Relaxed structures: Pm-3m HfRu(110) on Pm-3n V3Si(110)

2 cells of HfRu(110) on 1 of V3Si(110), with [1-10] along [001]; the film is strained by +2.6% and +2.6% in the plane and −2.1% along its normal. The learned potential PET-MAD placed the film on the substrate, for up to three pairs of terminations. DFT then relaxed up to 6 Å on each side of the interface, with the rest of the substrate held and the rest of the film rigid, and the same atoms of each slab alone.

The interface (12 Hf, 12 Ru, 8 Si and 24 V atoms), relaxed in r2SCAN+rVV10:
56
Lattice="4.6735 0 0 0 6.6093 0 0 0 38.4" pbc="T T F"
Si 2.34 3.369 6.709
Si 0.002 6.536 6.706
V 0.002 4.045 7.255
V 2.338 5.863 7.259
V 1.168 1.649 8.164
V 3.507 1.648 8.164
V 2.336 4.215 9.007
V 4.673 5.692 9.004
Si 2.335 0.012 9.781
Si 4.672 3.287 9.781
V 4.673 0.827 10.601
V 2.337 2.474 10.602
V 1.169 4.955 11.433
V 3.507 4.957 11.433
V 2.337 0.826 12.248
V 0 2.478 12.248
Si 0 0 13.075
Si 2.337 3.305 13.075
V 0 4.131 13.897
V 2.337 5.772 13.898
V 1.161 1.653 14.705
V 3.513 1.654 14.705
V 2.337 4.124 15.561
V 0.001 5.81 15.553
Si 0.001 3.341 16.335
Si 2.337 6.575 16.286
V 0.001 0.861 17.208
V 2.337 2.482 17.321
V 1.19 4.993 18.069
V 3.486 4.993 18.069
V 2.337 0.774 18.6
V 0.001 2.645 18.737
Ru 0.001 0.924 20.474
Hf 2.337 2.733 20.519
Ru 0.001 4.269 20.618
Hf 2.337 5.869 20.7
Ru 2.337 0.973 22.829
Hf 0.001 2.597 22.781
Ru 2.337 4.266 22.85
Hf 0.001 5.923 22.836
Ru 0.001 0.967 25.046
Hf 2.337 2.616 25.05
Ru 0.001 4.266 25.058
Hf 2.337 5.924 25.068
Ru 2.337 0.965 27.275
Hf 0.001 2.617 27.275
Ru 2.337 4.269 27.275
Hf 0.001 5.921 27.275
Ru 0.002 0.963 29.524
Ru 0.002 4.268 29.524
Hf 2.339 2.617 29.56
Hf 2.339 5.922 29.56
Ru 2.339 0.963 31.59
Ru 2.339 4.268 31.59
Hf 0.001 2.617 31.768
Hf 0.001 5.921 31.768

The slab of Pm-3n V3Si(110) alone (8 Si and 24 V atoms), relaxed in r2SCAN+rVV10:
32
Lattice="4.6735 0 0 0 6.6093 0 0 0 25.6" pbc="T T F"
Si 2.34 3.369 6.804
Si 0.002 6.536 6.801
V 0.002 4.045 7.35
V 2.338 5.863 7.355
V 1.168 1.649 8.26
V 3.507 1.648 8.26
V 2.336 4.215 9.102
V 4.673 5.692 9.1
Si 2.335 0.012 9.877
Si 4.672 3.287 9.876
V 4.673 0.827 10.697
V 2.337 2.474 10.698
V 1.169 4.955 11.528
V 3.507 4.957 11.529
V 2.337 0.826 12.344
V 0 2.478 12.344
Si 0 0 13.17
Si 2.337 3.305 13.17
V 0 4.128 13.998
V 2.337 5.786 13.998
V 1.169 1.653 14.816
V 3.506 1.653 14.817
V 2.337 4.149 15.643
V 0.001 5.766 15.643
Si 2.337 0.021 16.418
Si 0.001 3.285 16.417
V 0.001 0.885 17.455
V 2.338 2.422 17.455
V 1.167 4.959 17.998
V 3.506 4.958 17.998
V 2.339 0.63 18.82
V 0.002 2.681 18.82

The strained slab of Pm-3m HfRu(110) alone (12 Hf and 12 Ru atoms), relaxed in r2SCAN+rVV10:
24
Lattice="4.6735 0 0 0 6.6093 0 0 0 25.6" pbc="T T F"
Hf 2.337 2.628 7.247
Hf 2.339 5.933 7.247
Ru 4.672 0.976 7.389
Ru 4.666 4.281 7.389
Hf 4.673 2.629 9.441
Hf 0.001 5.933 9.441
Ru 2.337 0.976 9.468
Ru 2.336 4.281 9.468
Ru 0 0.977 11.706
Hf 2.337 2.629 11.695
Ru 0 4.282 11.706
Hf 2.337 5.934 11.695
Ru 2.337 0.977 13.913
Hf 0 2.63 13.913
Ru 2.337 4.282 13.913
Hf 0 5.934 13.913
Ru 0.001 0.976 16.163
Hf 2.338 2.63 16.198
Ru 0.001 4.281 16.163
Hf 2.338 5.935 16.198
Ru 2.338 0.976 18.229
Ru 2.338 4.281 18.229
Hf 0 2.63 18.406
Hf 0 5.934 18.406

The interface (12 Hf, 12 Ru, 8 Si and 24 V atoms), relaxed in r2SCAN+rVV10:
56
Lattice="4.6735 0 0 0 6.6093 0 0 0 40.32" pbc="T T F"
Si 0.002 6.562 7.46
V 0.003 4.077 8.169
V 2.338 5.958 8.154
V 1.148 1.619 9.036
V 3.522 1.623 9.029
V 2.335 4.191 9.654
V 0 5.684 9.779
Si 4.671 3.301 10.615
Si 2.336 6.604 10.624
V 4.673 0.833 11.411
V 2.336 2.51 11.38
V 1.167 4.956 12.245
V 3.51 4.958 12.246
V 2.337 0.826 13.053
V 0 2.478 13.053
Si 0 0 13.879
Si 2.337 3.305 13.879
V 0 4.131 14.705
V 2.337 5.783 14.705
V 1.17 1.653 15.517
V 3.503 1.653 15.517
V 2.337 4.175 16.362
V 0 5.804 16.369
Si 0 3.335 17.137
Si 2.337 6.604 17.169
V 2.337 2.411 17.908
V 0 0.845 18.142
V 1.147 4.982 18.837
V 3.526 4.981 18.837
V 0 2.466 19.525
V 2.336 0.686 19.647
Si 2.336 3.337 20.14
Hf 4.673 0.291 21.526
Ru 2.336 5.376 21.658
Hf 4.673 3.742 21.75
Ru 2.336 1.9 21.901
Hf 2.336 0.271 23.97
Ru 4.673 1.94 23.979
Hf 2.336 3.599 23.992
Ru 4.673 5.266 23.963
Hf 4.673 0.298 26.198
Ru 2.336 1.943 26.209
Hf 4.673 3.589 26.198
Ru 2.336 5.247 26.205
Hf 2.336 0.289 28.424
Ru 4.673 1.941 28.424
Hf 2.336 3.594 28.424
Ru 4.673 5.246 28.424
Hf 0 0.289 30.709
Ru 2.337 1.94 30.674
Hf 0 3.594 30.709
Ru 2.337 5.245 30.674
Ru 0.001 1.94 32.74
Ru 0.001 5.245 32.74
Hf 2.336 0.289 32.917
Hf 2.336 3.593 32.917

The slab of Pm-3n V3Si(110) alone (8 Si and 24 V atoms), relaxed in r2SCAN+rVV10:
32
Lattice="4.6735 0 0 0 6.6093 0 0 0 25.92" pbc="T T F"
Si 0.002 6.562 6.54
V 0.003 4.077 7.249
V 2.338 5.958 7.234
V 1.148 1.619 8.116
V 3.522 1.623 8.109
V 2.335 4.191 8.734
V 0 5.684 8.859
Si 4.671 3.301 9.694
Si 2.336 6.604 9.704
V 4.673 0.833 10.491
V 2.336 2.51 10.46
V 1.167 4.956 11.325
V 3.51 4.958 11.326
V 2.337 0.826 12.133
V 0 2.478 12.133
Si 0 0 12.959
Si 2.337 3.305 12.959
V 0 4.131 13.785
V 2.337 5.783 13.785
V 1.161 1.66 14.608
V 3.513 1.66 14.608
V 2.338 4.168 15.433
V 0.001 5.791 15.462
Si 2.337 0.028 16.227
Si 0.001 3.312 16.227
V 2.337 2.436 17.113
V 0.001 0.92 17.196
V 1.147 4.984 17.829
V 3.528 4.984 17.829
V 2.34 0.864 18.656
V 0.002 2.788 18.724
Si 2.339 3.38 19.428

The interface (12 Hf, 12 Ru, 8 Si and 24 V atoms), relaxed in r2SCAN+rVV10:
56
Lattice="4.6735 0 0 0 6.6093 0 0 0 38.4" pbc="T T F"
V 4.672 3.989 6.655
V 2.341 5.926 6.657
V 1.169 1.647 7.487
V 3.497 1.652 7.486
V 2.335 4.212 8.081
V 0.001 5.699 8.078
Si 4.672 3.307 9.059
Si 2.337 6.604 9.062
V 0 0.809 9.799
V 2.336 2.494 9.801
V 1.169 4.955 10.662
V 3.508 4.956 10.663
V 2.337 0.831 11.488
V 0.001 2.472 11.485
Si 0 0 12.28
Si 2.337 3.305 12.28
V 0 4.131 13.106
V 2.337 5.783 13.106
V 1.169 1.652 13.948
V 3.505 1.652 13.937
V 2.338 4.154 14.789
V 4.672 5.759 14.789
Si 2.334 0 15.582
Si 0.003 3.304 15.582
V 4.671 0.892 16.355
V 2.339 2.412 16.355
V 3.505 4.956 17.139
V 1.168 4.956 17.305
V 2.265 0.682 18.145
V 0.071 2.622 18.145
Si 4.582 0.094 18.629
Si 2.428 3.209 18.629
Hf 3.505 4.956 20.41
Ru 1.231 0.013 20.65
Hf 3.505 1.651 20.677
Ru 1.104 3.289 20.65
Ru 3.503 3.322 22.848
Hf 1.168 4.955 22.794
Ru 3.506 6.589 22.847
Hf 1.168 1.651 22.851
Hf 3.504 1.651 25.073
Ru 1.165 3.308 25.078
Hf 3.505 4.955 25.061
Ru 1.17 6.602 25.078
Hf 1.168 1.65 27.29
Ru 3.505 3.303 27.29
Hf 1.168 4.955 27.29
Ru 3.505 6.607 27.29
Ru 1.169 3.301 29.539
Ru 1.169 6.606 29.539
Hf 3.506 1.651 29.575
Hf 3.506 4.955 29.575
Ru 3.506 3.301 31.605
Ru 3.506 6.606 31.605
Hf 1.168 1.65 31.783
Hf 1.168 4.955 31.783

The slab of Pm-3n V3Si(110) alone (8 Si and 24 V atoms), relaxed in r2SCAN+rVV10:
32
Lattice="4.6735 0 0 0 6.6093 0 0 0 25.6" pbc="T T F"
V 4.672 3.989 6.801
V 2.341 5.926 6.803
V 1.169 1.647 7.633
V 3.497 1.652 7.632
V 2.335 4.212 8.227
V 0.001 5.699 8.224
Si 4.672 3.307 9.205
Si 2.337 6.604 9.208
V 0 0.809 9.945
V 2.336 2.494 9.947
V 1.169 4.955 10.808
V 3.508 4.956 10.809
V 2.337 0.831 11.634
V 0.001 2.472 11.632
Si 0 0 12.426
Si 2.337 3.305 12.426
V 0 4.131 13.253
V 2.337 5.783 13.253
V 1.169 1.652 14.088
V 3.506 1.653 14.088
V 2.338 4.15 14.925
V 0.001 5.765 14.925
Si 0.001 3.326 15.729
Si 2.338 6.589 15.729
V 0.001 0.916 16.513
V 2.337 2.39 16.513
V 1.17 4.957 17.425
V 3.507 4.958 17.425
V 2.34 0.728 18.253
V 0.003 2.578 18.252
Si 0.003 0.117 18.838
Si 2.34 3.189 18.838
